Relaxed point defects in In4Al2O9 (Cmcm)

Each is one defect in a periodic cell, named by the atoms that it adds and removes. Nearby atoms may have rearranged, and its site needn't be the most stable one. Unless it was free, the lattice is the bulk crystal's, which may come from another functional.

One interstitial In atom (Al12In25O54, charge +1), loosely relaxed in r2SCAN:
91
Lattice="-9.9629 0 0 -4.9815 8.6313 0 0 0 -12.1834" pbc="T T T"
In -9.964 0.004 -12.12
In -6.708 0.025 -12.101
In -3.258 0.026 -12.1
In -4.982 2.891 -12.101
In -13.255 5.769 -12.147
In -6.671 5.769 -12.148
O -9.96 2.181 -11.168
O -4.981 4.821 -11.173
O -9.964 7.741 -11.214
O -6.67 1.917 -11.078
O -3.29 1.916 -11.078
In -9.967 4.558 -11.085
O -13.299 7.673 -11.025
O -6.626 7.672 -11.025
O -12.046 4.542 -10.851
O -7.888 4.55 -10.854
O -4.979 2.654 -9.186
In -9.961 7.641 -9.172
O -6.821 0.098 -9.124
O -3.136 0.098 -9.125
In -9.958 1.89 -9.096
Al -6.626 1.898 -9.11
Al -3.331 1.897 -9.111
In -4.979 4.798 -9.122
O -9.963 5.341 -9.108
Al -13.288 7.693 -9.068
Al -6.635 7.693 -9.069
O -4.98 8.429 -9.128
O -13.125 5.906 -9.002
O -6.793 5.904 -8.999
O -8.106 2.919 -8.945
O -1.847 2.915 -8.944
Al -11.778 4.723 -8.941
Al -8.146 4.725 -8.943
O -6.576 1.899 -7.179
O -3.385 1.898 -7.18
O -11.645 4.817 -7.125
O -8.281 4.82 -7.126
O -4.979 4.782 -7.052
O -9.962 7.62 -7.127
O -13.296 7.715 -7.147
O -6.63 7.717 -7.147
O -9.96 1.923 -7.04
In -6.675 0.014 -6.103
In -3.289 0.014 -6.102
In -8.237 2.86 -6.141
In -1.725 2.859 -6.144
In -13.27 5.773 -6.058
In -9.963 5.764 -6.087
In -6.656 5.775 -6.062
In -9.963 0.026 -6.031
In -4.981 2.873 -6.04
O -4.983 0.925 -5.107
O -9.965 3.856 -5.136
O -4.984 6.729 -5.072
O -8.302 1.001 -4.998
O -1.664 1.002 -4.999
O -6.671 3.833 -5.006
O -3.293 3.829 -5.005
O -11.608 6.723 -5.017
O -8.32 6.725 -5.017
Al -11.707 6.787 -3.167
Al -8.224 6.789 -3.167
O -9.966 0.237 -3.093
Al -8.305 0.96 -3.093
Al -1.664 0.96 -3.093
O -4.984 3.112 -3.122
In -9.966 3.765 -3.136
Al -6.624 3.852 -3.098
Al -3.344 3.852 -3.097
O -6.825 5.65 -3.132
O -13.111 5.651 -3.134
O -11.814 8.576 -3.139
O -8.121 8.579 -3.14
In -4.986 0.992 -3.04
O -8.069 2.752 -2.993
O -1.901 2.751 -2.99
O -9.965 6.08 -2.993
In -4.985 6.727 -2.997
O -11.878 6.893 -1.233
O -8.049 6.897 -1.235
O -8.337 0.879 -1.111
O -1.631 0.877 -1.111
O -9.963 3.637 -1.114
O -6.576 3.895 -1.146
O -3.389 3.894 -1.145
O -4.985 0.98 -0.978
O -4.984 6.73 -0.951
In -9.962 6.164 -0.825
In -8.136 2.792 -0.256
In -1.827 2.791 -0.256

One interstitial In atom (Al12In25O54, charge +2, atomic moments summing to 0.7 μB), relaxed in r2SCAN:
91
Lattice="-9.9629 0 0 -4.9815 8.6313 0 0 0 -12.1834" pbc="T T T"
In -3.283 0.018 -12.152
In -6.682 0.019 -12.148
In -4.981 2.903 -12.108
In -4.982 8.618 -12.138
O -11.553 4.8 -11.434
O -8.366 4.8 -11.439
O -9.96 7.593 -11.251
O -4.98 4.845 -11.158
O -9.976 1.884 -11.124
O -6.723 1.986 -11.118
O -3.244 1.981 -11.117
O -13.262 7.667 -11.059
O -6.664 7.666 -11.06
In -9.957 3.88 -10.587
O -6.847 0.16 -9.158
O -3.111 0.16 -9.155
Al -6.667 1.977 -9.187
Al -3.296 1.976 -9.186
O -4.982 2.676 -9.219
In -9.962 7.714 -9.2
O -11.718 3.098 -9.137
O -8.208 3.101 -9.138
In -4.979 4.825 -9.106
O -13.008 5.839 -9.137
O -6.915 5.837 -9.138
Al -13.234 7.632 -9.127
Al -6.691 7.631 -9.127
O -4.982 8.204 -9.12
In -9.964 1.628 -8.999
O -9.961 5.393 -9.046
Al -11.676 4.83 -8.674
Al -8.247 4.83 -8.67
O -6.676 1.997 -7.259
O -3.288 1.995 -7.258
O -13.262 7.663 -7.18
O -6.663 7.661 -7.178
O -9.961 7.619 -7.141
O -9.963 1.918 -7.005
O -11.624 4.833 -6.951
O -4.981 4.854 -7.046
O -8.3 4.833 -6.947
In -6.669 0.035 -6.165
In -3.296 0.035 -6.166
In -4.982 2.898 -6.122
In -0.001 0 -6.038
In -8.242 2.85 -6.015
In -1.723 2.851 -6.015
In -13.266 5.793 -5.936
In -9.964 5.824 -5.911
In -6.66 5.793 -5.932
O -4.984 0.97 -5.181
O -9.965 3.82 -5.091
O -4.982 6.761 -5.053
O -8.277 0.966 -4.991
O -1.69 0.965 -4.991
O -6.635 3.823 -4.981
O -3.329 3.824 -4.982
O -11.604 6.79 -4.956
O -8.326 6.791 -4.956
O -9.965 0.256 -3.104
Al -8.292 0.944 -3.081
Al -1.675 0.944 -3.081
In -4.985 0.986 -3.07
O -4.982 3.08 -3.126
In -9.967 3.802 -3.09
Al -6.593 3.865 -3.087
Al -3.371 3.863 -3.085
O -13.107 5.67 -3.134
O -6.825 5.67 -3.138
Al -11.658 6.774 -3.077
Al -8.272 6.775 -3.077
O -11.792 8.572 -3.076
O -8.142 8.574 -3.074
O -8.069 2.765 -2.957
O -1.899 2.762 -2.959
O -9.965 5.987 -2.952
In -4.983 6.752 -2.991
O -6.499 3.926 -1.177
O -3.461 3.921 -1.174
O -11.736 6.813 -1.186
O -8.19 6.812 -1.188
O -8.329 0.87 -1.132
O -1.638 0.867 -1.134
O -9.964 3.728 -1.056
O -4.985 0.992 -0.962
O -4.981 6.742 -0.963
In -9.963 5.905 -0.504
In -8.105 2.827 -0.421
In -1.855 2.823 -0.41
In -13.265 5.788 -0.002
In -6.659 5.79 -0.002

O in place of one Al atom (Al11In24O55, charge +1, atomic moments summing to 1.7 μB), loosely relaxed in r2SCAN:
90
Lattice="-9.9629 0 0 -4.9815 8.6313 0 0 0 -12.1834" pbc="T T T"
In -9.939 0.007 -12.157
In -13.274 5.757 -12.168
In -6.667 5.779 -12.152
In -1.709 2.88 -12.149
In -11.663 8.628 -12.136
O -9.905 1.964 -11.189
O -5.024 4.774 -11.182
O -9.914 7.649 -11.227
O -6.678 1.946 -11.084
O -3.322 1.899 -11.1
O -11.642 4.813 -11.107
O -8.546 4.831 -11.066
O -13.286 7.672 -11.07
O -6.613 7.664 -11.046
O -8.94 4.622 -9.681
O -9.985 5.516 -9.266
O -6.72 6.055 -9.282
Al -6.496 1.768 -9.221
O -4.932 2.624 -9.163
O -1.831 2.985 -9.185
Al -11.706 4.768 -9.176
O -13.142 5.849 -9.151
In -9.784 7.654 -9.159
O -11.681 8.618 -9.199
O -3.047 0.167 -9.121
Al -3.28 1.936 -9.138
In -9.891 2.011 -9.114
In -5.044 4.761 -9.118
Al -13.246 7.668 -9.133
Al -6.54 7.811 -9.052
O -14.865 8.508 -9.124
O -7.935 2.641 -8.801
O -11.598 4.82 -7.255
O -6.593 1.848 -7.206
O -3.312 1.943 -7.186
O -13.254 7.678 -7.199
O -6.605 7.663 -7.182
O -5.005 4.795 -7.069
O -9.926 7.661 -7.102
O -10.007 1.938 -7.047
O -8.257 4.845 -6.998
In -9.946 0.019 -6.077
In -3.266 0.007 -6.1
In -8.257 2.908 -6.14
In -4.962 2.891 -6.067
In -1.711 2.89 -6.068
In -13.228 5.751 -6.129
In -9.928 5.751 -6.086
In -11.651 8.593 -6.063
In -6.684 5.753 -5.977
O -4.981 0.962 -5.113
O -10.003 3.832 -5.085
O -4.954 6.719 -5.102
O -1.678 0.946 -4.968
O -8.29 0.996 -5.009
O -6.611 3.765 -4.95
O -3.326 3.854 -4.977
O -11.603 6.681 -4.995
O -8.315 6.797 -4.924
O -9.963 0.226 -3.054
Al -8.304 0.956 -3.077
In -9.992 3.823 -3.057
Al -6.652 3.833 -3.053
O -6.837 5.637 -3.071
Al -11.642 6.722 -3.07
O -11.82 8.524 -3.098
In -4.996 0.962 -3.044
Al -1.664 0.956 -3.039
O -8.122 2.764 -2.984
O -1.885 2.75 -3.018
O -4.993 3.104 -2.969
Al -3.332 3.84 -3.025
O -13.096 5.642 -3.036
O -9.973 5.992 -2.963
Al -8.3 6.725 -3.045
In -4.977 6.715 -3.037
O -8.124 8.537 -2.937
O -8.29 0.906 -1.115
O -1.616 0.957 -1.063
O -3.325 3.853 -1.08
O -8.265 6.672 -1.07
O -11.704 6.77 -1.122
O -5.017 0.957 -0.977
O -9.987 3.837 -1.002
O -6.692 3.889 -1.048
O -4.995 6.717 -0.974
In -10.062 5.813 -0.186
In -8.285 2.817 -0.138
In -3.27 0.006 -0.041
In -4.98 2.878 -0.02

O in place of one Al atom (Al11In24O55, charge -1), loosely relaxed in r2SCAN:
90
Lattice="-9.9629 0 0 -4.9815 8.6313 0 0 0 -12.1834" pbc="T T T"
In -9.928 5.727 -12.167
In -11.652 8.611 -12.16
In -8.225 8.599 -12.174
In -4.986 2.852 -12.12
In -4.973 8.618 -12.135
O -8.277 4.752 -11.306
O -9.97 1.95 -11.239
O -4.981 4.792 -11.225
O -9.921 7.657 -11.175
O -6.66 1.882 -11.073
O -3.279 1.906 -11.098
O -11.634 4.798 -11.065
O -13.259 7.643 -11.093
O -6.622 7.618 -11.074
In -9.915 1.999 -9.165
O -4.948 2.617 -9.208
In -5.064 4.759 -9.164
O -4.919 8.491 -9.199
O -6.742 0.011 -9.14
O -3.044 0.155 -9.147
Al -6.569 1.812 -9.116
Al -3.288 1.935 -9.108
O -1.85 3.005 -9.116
Al -11.732 4.785 -9.113
O -10.083 5.634 -9.107
O -13.149 5.862 -9.122
Al -13.268 7.674 -9.131
In -9.828 7.737 -9.098
Al -6.543 7.727 -9.114
O -8.042 2.633 -8.791
O -6.596 6.014 -8.785
O -9.038 4.708 -8.685
O -8.638 4.9 -7.276
O -3.329 1.941 -7.17
O -11.629 4.831 -7.181
O -13.288 7.701 -7.199
O -6.605 7.887 -7.15
O -6.418 1.826 -7.138
O -10.031 1.92 -7.069
O -4.922 4.704 -7.075
O -9.92 7.656 -7.027
In -8.22 2.818 -6.365
In -6.66 5.832 -6.424
In -13.271 5.773 -6.152
In -1.7 2.905 -6.113
In -11.645 8.627 -6.09
In -3.256 0.038 -6.035
In -9.945 0.052 -6.015
In -4.962 2.891 -5.961
In -10.038 5.816 -5.87
O -5.011 6.698 -5.152
O -9.926 3.823 -5.139
O -6.77 3.904 -5.149
O -8.216 6.67 -5.056
O -4.953 0.925 -5.04
O -8.265 0.99 -5.011
O -3.266 3.885 -4.969
O -11.717 6.755 -4.955
O -1.656 1.019 -4.944
O -4.999 3.111 -3.207
O -9.966 5.992 -3.164
O -9.947 0.216 -3.09
Al -8.293 0.958 -3.055
In -9.965 3.808 -3.099
Al -6.66 3.83 -3.112
Al -3.327 3.844 -3.051
Al -8.285 6.706 -3.081
In -5.001 6.701 -3.086
O -8.094 8.505 -3.095
In -4.968 0.955 -3.003
Al -1.654 0.957 -3.045
O -8.106 2.756 -3.048
O -1.877 2.759 -3.011
O -6.839 5.618 -3.04
O -13.102 5.653 -3.003
Al -11.635 6.722 -3.011
O -11.813 8.524 -3.02
O -6.56 3.762 -1.173
O -8.32 6.749 -1.167
O -8.306 0.938 -1.104
O -1.644 0.919 -1.118
O -10.029 3.831 -1.06
O -3.364 3.817 -1.121
O -11.581 6.695 -1.098
O -4.964 0.946 -0.964
O -4.982 6.716 -1.013
In -8.247 2.875 -0.071
In -1.709 2.869 -0.053
In -6.69 5.717 -0.08
In -13.24 5.738 -0.027

O in place of one Al atom (Al11In24O55, charge -3), loosely relaxed in r2SCAN:
90
Lattice="-9.9629 0 0 -4.9815 8.6313 0 0 0 -12.1834" pbc="T T T"
In -8.193 8.614 -12.164
In -13.223 5.731 -12.15
In -14.899 8.629 -12.125
In -8.189 2.851 -11.909
In -9.877 5.715 -11.919
O -8.06 4.819 -11.349
O -4.999 4.752 -11.285
O -10.037 1.911 -11.19
O -9.916 7.773 -11.219
O -6.471 1.766 -11.144
O -3.293 1.937 -11.108
O -6.557 7.629 -11.094
O -13.21 7.65 -11.083
O -11.722 4.703 -11.038
O -9.515 5.552 -9.678
O -8.044 2.757 -9.439
O -2.999 0.18 -9.203
Al -6.623 1.82 -9.162
In -5.253 4.72 -9.219
O -3.407 5.797 -9.163
O -14.851 8.512 -9.159
Al -3.308 1.93 -9.131
In -9.885 2.05 -9.093
O -4.979 2.593 -9.141
O -1.868 2.967 -9.075
Al -11.93 4.743 -9.127
Al -13.26 7.628 -9.142
In -9.786 7.777 -9.143
Al -6.517 7.753 -9.131
O -6.777 0.048 -9.049
O -10.798 6.03 -8.98
O -6.663 6.058 -8.785
O -6.666 1.931 -7.182
O -3.35 1.893 -7.16
O -13.282 7.615 -7.199
O -11.74 4.718 -7.142
O -4.967 4.705 -7.09
O -9.841 7.707 -7.051
O -6.601 7.913 -7.145
O -9.935 1.956 -7.021
O -8.419 4.716 -6.973
In -6.728 5.801 -6.446
In -11.645 8.614 -6.217
In -9.921 0.029 -6.065
In -5.003 2.869 -6.07
In -1.716 2.864 -6.074
In -9.983 5.743 -6.077
In -3.324 5.722 -6.078
In -3.244 0.013 -5.965
In -8.258 2.9 -5.946
O -5.022 6.692 -5.157
O -5.02 0.941 -5.095
O -8.248 0.899 -4.977
O -10.061 3.827 -4.997
O -11.624 6.737 -5.008
O -8.215 6.71 -4.979
O -1.618 1.017 -4.933
O -6.59 3.848 -4.949
O -3.327 3.809 -4.948
O -9.939 0.205 -3.063
In -4.961 0.938 -3.063
O -8.12 2.743 -3.126
O -4.942 3.066 -3.057
Al -6.615 3.788 -3.062
O -13.067 5.641 -3.079
O -9.935 6.003 -3.094
Al -8.273 6.723 -3.063
In -4.967 6.696 -3.11
O -8.074 8.533 -3.117
Al -8.292 0.945 -3.011
Al -1.629 0.967 -3.028
O -1.838 2.762 -2.969
Al -3.301 3.824 -3.049
In -9.945 3.858 -2.954
Al -11.593 6.694 -3.033
O -11.814 8.49 -2.957
O -6.811 5.616 -2.929
O -6.603 3.677 -1.179
O -8.311 6.793 -1.152
O -1.622 0.92 -1.118
O -8.305 0.976 -1.077
O -3.311 3.856 -1.135
O -11.567 6.628 -1.073
O -4.891 0.924 -1.044
O -4.895 6.737 -1.041
O -9.949 3.852 -0.916
In -6.625 5.73 -0.269
In -4.948 2.839 -0.068
In -1.691 2.87 -0.053
In -11.613 8.582 -0.104

O in place of one Al atom (Al11In24O55, charge -2, atomic moments summing to 0.9 μB), loosely relaxed in r2SCAN:
90
Lattice="-9.9629 0 0 -4.9815 8.6313 0 0 0 -12.1834" pbc="T T T"
In -9.948 0.021 -12.167
In -8.218 8.62 -12.152
In -13.252 5.759 -12.129
In -8.206 2.87 -11.866
O -8.275 4.881 -11.319
O -10.063 1.925 -11.199
O -5.007 4.769 -11.244
O -9.918 7.646 -11.202
O -6.435 1.777 -11.146
O -3.309 1.937 -11.11
O -11.647 4.788 -11.064
O -6.585 7.648 -11.089
O -13.255 7.689 -11.091
O -8.04 2.654 -9.491
O -3.042 0.168 -9.191
Al -6.588 1.809 -9.172
In -5.134 4.761 -9.181
O -13.212 5.869 -9.174
O -6.746 0.008 -9.103
Al -3.321 1.936 -9.139
In -9.925 2.088 -9.105
O -4.973 2.62 -9.133
O -1.908 3.003 -9.096
O -9.324 4.644 -9.093
Al -11.816 4.778 -9.131
O -10.239 5.685 -9.112
Al -13.288 7.688 -9.143
In -9.82 7.749 -9.137
Al -6.533 7.753 -9.131
O -14.881 8.536 -9.142
O -6.632 6.046 -8.83
O -6.661 1.916 -7.205
O -3.344 1.907 -7.167
O -11.671 4.82 -7.186
O -13.29 7.663 -7.203
O -6.627 7.893 -7.153
O -4.928 4.74 -7.091
O -9.898 7.669 -7.067
O -9.943 1.985 -7.036
O -8.389 4.746 -6.946
In -6.695 5.814 -6.422
In -6.679 -0.001 -6.179
In -9.941 0.053 -6.081
In -5.001 2.88 -6.09
In -1.719 2.897 -6.106
In -13.266 5.754 -6.077
In -3.257 0.026 -5.986
In -8.25 2.896 -5.969
In -9.958 5.764 -5.999
O -5.019 6.716 -5.158
O -5.018 0.951 -5.106
O -8.272 0.93 -4.977
O -10.064 3.831 -5.022
O -6.581 3.835 -4.965
O -3.322 3.834 -4.969
O -8.238 6.733 -4.984
O -11.628 6.751 -4.992
O -1.624 1.03 -4.95
In -4.97 0.949 -3.062
O -8.117 2.758 -3.106
Al -6.63 3.812 -3.05
Al -3.319 3.844 -3.054
O -13.095 5.659 -3.082
O -9.956 6.003 -3.071
Al -11.624 6.719 -3.054
Al -8.28 6.732 -3.077
In -5.001 6.707 -3.096
O -8.092 8.544 -3.13
O -9.95 0.221 -3.045
Al -8.302 0.964 -3.001
Al -1.648 0.975 -3.04
O -1.878 2.765 -2.987
O -4.959 3.083 -3.027
In -9.965 3.83 -2.995
O -6.833 5.621 -2.99
O -11.824 8.519 -2.992
O -8.292 6.806 -1.179
O -1.657 0.93 -1.125
O -8.303 1 -1.064
O -6.638 3.746 -1.125
O -3.319 3.886 -1.118
O -11.621 6.682 -1.109
O -4.91 0.906 -1.032
O -9.99 3.814 -0.977
O -4.951 6.725 -1.02
In -4.958 2.86 -0.083
In -9.936 5.748 -0.053
In -6.679 5.741 -0.131
In -11.632 8.605 -0.068
In -1.709 2.881 -0.046

O in place of one In atom (Al12In23O55, charge +1, atomic moments summing to 1.8 μB), loosely relaxed in r2SCAN:
90
Lattice="-9.9629 0 0 -4.9815 8.6313 0 0 0 -12.1834" pbc="T T T"
In -8.263 2.904 -12.182
In -13.264 5.762 -12.155
In -9.977 5.751 -12.172
In -5.005 2.88 -12.142
In -5.013 8.629 -12.124
O -4.995 4.804 -11.18
O -9.973 7.679 -11.212
O -3.308 1.905 -11.096
O -8.304 4.749 -11.061
O -11.624 4.777 -11.097
O -6.623 7.679 -11.058
O -6.692 1.924 -11.043
O -10.176 2.052 -10.986
O -13.312 7.701 -11.047
O -10.392 2.313 -9.545
Al -3.293 1.838 -9.166
O -4.903 2.634 -9.179
O -1.74 2.924 -9.236
Al -11.559 4.813 -9.163
O -9.941 5.561 -9.17
O -13.048 5.818 -9.168
O -6.774 0.074 -9.124
O -3.136 0.068 -9.148
Al -6.532 1.857 -9.118
O -7.787 3.127 -9.134
Al -8.299 4.845 -9.126
In -4.99 4.795 -9.121
O -6.842 5.87 -9.137
Al -13.201 7.622 -9.115
Al -6.672 7.641 -9.112
In -9.942 7.658 -9.139
O -4.953 8.122 -9.147
O -6.617 1.925 -7.22
O -3.286 1.928 -7.247
O -11.608 4.765 -7.243
O -8.308 4.763 -7.217
O -13.276 7.651 -7.212
O -6.618 7.677 -7.201
O -4.972 4.792 -7.068
O -9.943 7.662 -7.069
O -9.924 1.893 -7.034
In -11.594 2.835 -6.162
In -9.95 0.046 -6.094
In -3.264 0.007 -6.096
In -8.297 2.837 -6.111
In -4.96 2.881 -6.075
In -13.224 5.736 -6.08
In -9.961 5.749 -6.086
In -6.68 5.742 -6.082
In -11.658 8.628 -6.109
O -4.977 0.954 -5.111
O -9.969 3.867 -5.085
O -4.977 6.731 -5.115
O -8.245 0.931 -4.965
O -1.701 0.955 -4.962
O -6.67 3.823 -5.005
O -3.276 3.814 -5.009
O -11.619 6.728 -4.985
O -8.294 6.713 -4.987
Al -8.317 0.966 -3.055
O -4.99 3.098 -3.082
Al -6.648 3.832 -3.055
Al -3.335 3.842 -3.071
O -13.102 5.646 -3.064
O -9.968 0.241 -3.037
In -4.995 0.963 -3.045
Al -1.669 0.959 -3.049
O -8.117 2.76 -3.01
O -1.87 2.765 -2.969
In -9.972 3.838 -3.046
O -6.839 5.639 -3.036
O -9.973 5.986 -3.015
Al -11.639 6.715 -3.034
Al -8.306 6.709 -3.04
In -4.986 6.726 -3.048
O -11.841 8.526 -2.951
O -8.122 8.518 -2.986
O -1.635 0.957 -1.059
O -6.638 3.833 -1.094
O -3.395 3.869 -1.111
O -11.653 6.704 -1.076
O -8.302 6.694 -1.071
O -8.392 1.001 -0.998
O -5.011 0.979 -0.971
O -9.968 3.81 -0.969
O -4.987 6.726 -0.977
In -1.782 2.909 -0.114
In -6.706 0 -0.016
In -6.679 5.744 -0.001
In -8.272 8.629 -0.01

O in place of one In atom (Al12In23O55, charge -1), loosely relaxed in r2SCAN:
90
Lattice="-9.9629 0 0 -4.9815 8.6313 0 0 0 -12.1834" pbc="T T T"
In -4.998 2.869 -12.157
In -13.247 5.748 -12.158
In -8.239 2.892 -11.921
In -4.988 8.588 -11.855
O -4.996 4.801 -11.194
O -9.972 7.682 -11.243
O -6.566 1.817 -11.095
O -3.305 1.909 -11.097
O -11.62 4.759 -11.092
O -8.321 4.877 -11.108
O -13.146 7.627 -11.094
O -6.754 7.623 -11.109
O -10.196 2.057 -10.929
O -10.492 2.232 -9.461
O -7.848 3.116 -9.283
O -4.96 8.135 -9.347
Al -3.325 1.846 -9.164
O -4.925 2.649 -9.162
O -1.79 2.951 -9.21
Al -11.563 4.834 -9.154
O -9.937 5.556 -9.161
O -13.062 5.816 -9.153
In -9.957 7.674 -9.171
O -6.807 0.094 -9.073
O -3.129 0.077 -9.133
Al -6.611 1.916 -9.136
Al -8.284 4.785 -9.128
In -5.016 4.81 -9.134
O -6.85 5.875 -9.1
Al -13.267 7.644 -9.135
Al -6.62 7.658 -9.135
O -6.597 1.928 -7.195
O -3.292 1.936 -7.235
O -11.607 4.778 -7.222
O -8.324 4.809 -7.18
O -13.284 7.635 -7.2
O -6.624 7.684 -7.189
O -4.966 4.8 -7.067
O -9.937 7.66 -7.084
O -9.949 1.915 -7.027
In -6.682 0.004 -6.166
In -8.289 2.86 -6.168
In -9.949 0.039 -6.129
In -3.254 0.009 -6.111
In -11.6 2.851 -6.128
In -4.969 2.885 -6.083
In -13.228 5.752 -6.074
In -9.955 5.756 -6.061
In -6.684 5.758 -6.095
O -4.972 0.946 -5.121
O -9.963 3.867 -5.059
O -4.982 6.732 -5.096
O -8.239 0.931 -4.979
O -1.699 0.964 -4.953
O -6.664 3.836 -5.001
O -3.281 3.816 -5
O -11.618 6.749 -4.978
O -8.287 6.732 -4.971
O -9.958 0.25 -3.052
In -4.984 0.958 -3.075
O -4.986 3.102 -3.081
Al -3.331 3.843 -3.069
O -13.109 5.648 -3.078
O -9.967 5.97 -3.057
Al -8.322 0.972 -3.048
Al -1.653 0.961 -3.024
O -8.097 2.747 -3.026
O -1.862 2.769 -2.962
In -9.94 3.823 -3.008
Al -6.647 3.828 -3.042
O -6.825 5.636 -3.02
Al -11.632 6.704 -3.046
Al -8.302 6.711 -3.049
In -4.985 6.746 -3.022
O -8.102 8.524 -2.993
O -11.853 8.527 -2.908
O -6.655 3.806 -1.075
O -3.383 3.865 -1.12
O -11.624 6.653 -1.123
O -8.328 6.697 -1.137
O -1.601 0.945 -1.043
O -4.965 0.976 -1.026
O -8.441 1.024 -0.917
O -9.936 3.775 -0.934
O -4.971 6.755 -0.949
In -1.764 2.888 -0.123
In -6.69 5.746 -0.063
In -11.674 8.625 -0.11
In -8.267 8.623 -0.058
In -9.973 5.746 -0.009

O in place of one In atom (Al12In23O55, charge -3), loosely relaxed in r2SCAN:
90
Lattice="-9.9629 0 0 -4.9815 8.6313 0 0 0 -12.1834" pbc="T T T"
In -6.693 0.012 -12.173
In -13.238 5.782 -12.164
In -3.263 0.002 -12.135
In -1.771 2.922 -12.05
In -6.659 5.765 -12.117
In -8.229 2.917 -11.925
O -4.945 4.767 -11.206
O -9.973 7.668 -11.215
O -6.544 1.881 -11.127
O -3.455 1.872 -11.111
O -11.575 4.927 -11.116
O -8.343 4.913 -11.112
O -13.314 7.684 -11.132
O -6.591 7.683 -11.104
O -9.544 1.588 -10.967
O -10.706 2.272 -10.355
O -7.896 3.133 -9.274
O -6.843 0.112 -9.187
O -3.132 0.071 -9.194
Al -3.367 1.885 -9.155
O -2.691 3.477 -9.183
In -4.736 4.653 -9.151
O -6.761 5.831 -9.181
O -13.004 6.013 -9.15
Al -13.313 7.738 -9.163
Al -6.709 1.906 -9.126
Al -8.255 4.805 -9.125
Al -11.623 4.866 -9.149
O -9.935 5.565 -9.084
Al -6.614 7.633 -9.143
In -9.982 7.689 -9.124
O -5.057 2.498 -8.998
O -4.992 8.19 -8.892
O -3.27 1.823 -7.178
O -11.578 4.799 -7.167
O -8.284 4.796 -7.167
O -6.778 7.589 -7.165
O -6.711 1.854 -7.145
O -9.986 1.984 -7.067
O -4.941 4.787 -7.093
O -13.162 7.642 -7.132
O -9.973 7.695 -7.042
In -0.01 0.009 -6.464
In -4.983 2.833 -6.229
In -8.324 2.837 -6.119
In -1.662 2.841 -6.114
In -13.212 5.737 -6.084
In -9.943 5.739 -6.119
In -6.672 5.717 -6.083
In -11.68 8.622 -5.986
In -8.251 8.605 -6.021
O -4.979 6.743 -5.166
O -4.973 0.982 -5.088
O -8.342 0.927 -4.961
O -1.641 0.914 -4.972
O -6.613 3.805 -5.004
O -3.333 3.798 -5.005
O -9.962 3.872 -5.034
O -11.572 6.67 -4.939
O -8.336 6.684 -4.935
Al -8.298 0.96 -3.054
In -4.975 0.956 -3.052
Al -1.654 0.959 -3.068
O -8.09 2.764 -3.068
O -1.864 2.755 -3.056
Al -6.642 3.835 -3.052
Al -3.315 3.832 -3.069
O -13.098 5.635 -3.078
O -6.822 5.634 -3.072
In -4.98 6.732 -3.11
O -11.81 8.508 -3.083
O -4.979 3.111 -2.979
In -9.951 3.79 -2.98
Al -11.615 6.696 -3.043
Al -8.293 6.701 -3.028
O -8.095 8.514 -3.039
O -9.966 0.229 -2.948
O -9.952 5.94 -2.929
O -8.256 0.988 -1.118
O -1.667 1.019 -1.058
O -6.68 3.862 -1.08
O -3.293 3.861 -1.104
O -11.65 6.737 -1.136
O -8.255 6.739 -1.109
O -4.969 0.921 -1.026
O -4.984 6.679 -1.035
O -9.959 3.735 -0.903
In -9.953 0.003 -0.104
In -4.995 2.877 -0.093
In -9.956 5.772 -0.084

O in place of one In atom (Al12In23O55, charge -5), loosely relaxed in r2SCAN:
90
Lattice="-9.9629 0 0 -4.9815 8.6313 0 0 0 -12.1834" pbc="T T T"
In -3.24 0.004 -12.156
In -9.837 0.052 -12.151
O -9.94 2.069 -11.256
O -4.921 4.775 -11.269
O -8.262 4.751 -11.19
O -9.737 7.549 -11.189
O -3.242 1.962 -11.093
O -11.579 4.746 -11.144
O -6.549 7.704 -11.147
O -6.579 2.16 -11.047
O -13.436 7.595 -11.045
Al -8.317 4.8 -9.315
O -3.07 0.141 -9.151
O -9.957 0.257 -9.162
Al -6.599 1.915 -9.231
Al -3.28 1.894 -9.155
In -9.918 2.208 -9.166
Al -11.552 4.769 -9.23
In -4.799 4.787 -9.202
Al -13.459 7.642 -9.191
In -9.944 7.643 -9.202
Al -6.47 7.68 -9.156
O -6.84 0.125 -9.126
O -4.915 2.64 -9.11
O -1.89 3.03 -9.102
O -8.016 3.061 -9.092
O -9.947 5.409 -9.146
O -12.764 5.927 -9.107
O -7.285 6.092 -9.115
O -5.008 6.704 -8.875
O -6.592 1.933 -7.181
O -3.296 1.914 -7.169
O -13.263 7.734 -7.17
O -6.613 7.794 -7.162
O -4.92 4.697 -7.094
O -11.559 4.769 -7.139
O -8.303 4.768 -7.115
O -9.928 7.664 -7.125
O -9.921 2.05 -7.049
In -6.632 5.798 -6.304
In -6.661 0.012 -6.166
In -9.932 0.064 -6.169
In -13.216 5.778 -6.201
In -3.254 0.018 -6.114
In -8.202 2.906 -6.063
In -4.95 2.861 -6.068
In -1.677 2.901 -6.082
In -9.919 5.761 -6.085
O -4.967 6.715 -5.195
O -4.973 0.92 -5.088
O -9.943 3.853 -5.066
O -8.226 6.738 -5.055
O -8.275 0.982 -5.014
O -1.64 1.017 -5.005
O -3.29 3.828 -5.003
O -6.575 3.888 -5.025
O -11.601 6.725 -5.038
O -9.966 0.208 -3.18
O -8.045 2.79 -3.159
O -13.109 5.642 -3.182
O -9.896 6.026 -3.187
Al -8.307 0.969 -3.053
Al -1.634 0.971 -3.063
O -1.82 2.784 -3.052
O -4.954 3.081 -3.127
Al -3.306 3.84 -3.069
Al -6.589 3.858 -3.106
O -6.797 5.654 -3.12
Al -11.61 6.688 -3.068
Al -8.24 6.733 -3.111
In -4.96 6.725 -3.122
O -11.846 8.489 -3.082
O -8.063 8.524 -3.13
In -5 0.908 -3.009
In -9.908 3.871 -3.048
O -11.569 6.425 -1.27
O -1.614 0.958 -1.15
O -8.487 1.088 -1.248
O -6.588 3.873 -1.199
O -3.311 3.871 -1.167
O -8.231 6.71 -1.193
O -4.953 6.729 -1.071
O -4.742 1.031 -1.039
O -9.891 3.868 -1.045
In -8.155 2.804 -0.086
In -1.678 2.895 -0.116
In -9.941 5.803 -0.082
In -4.958 2.839 -0.036
In -6.631 5.78 -0.02
In -13.16 5.871 -0.016
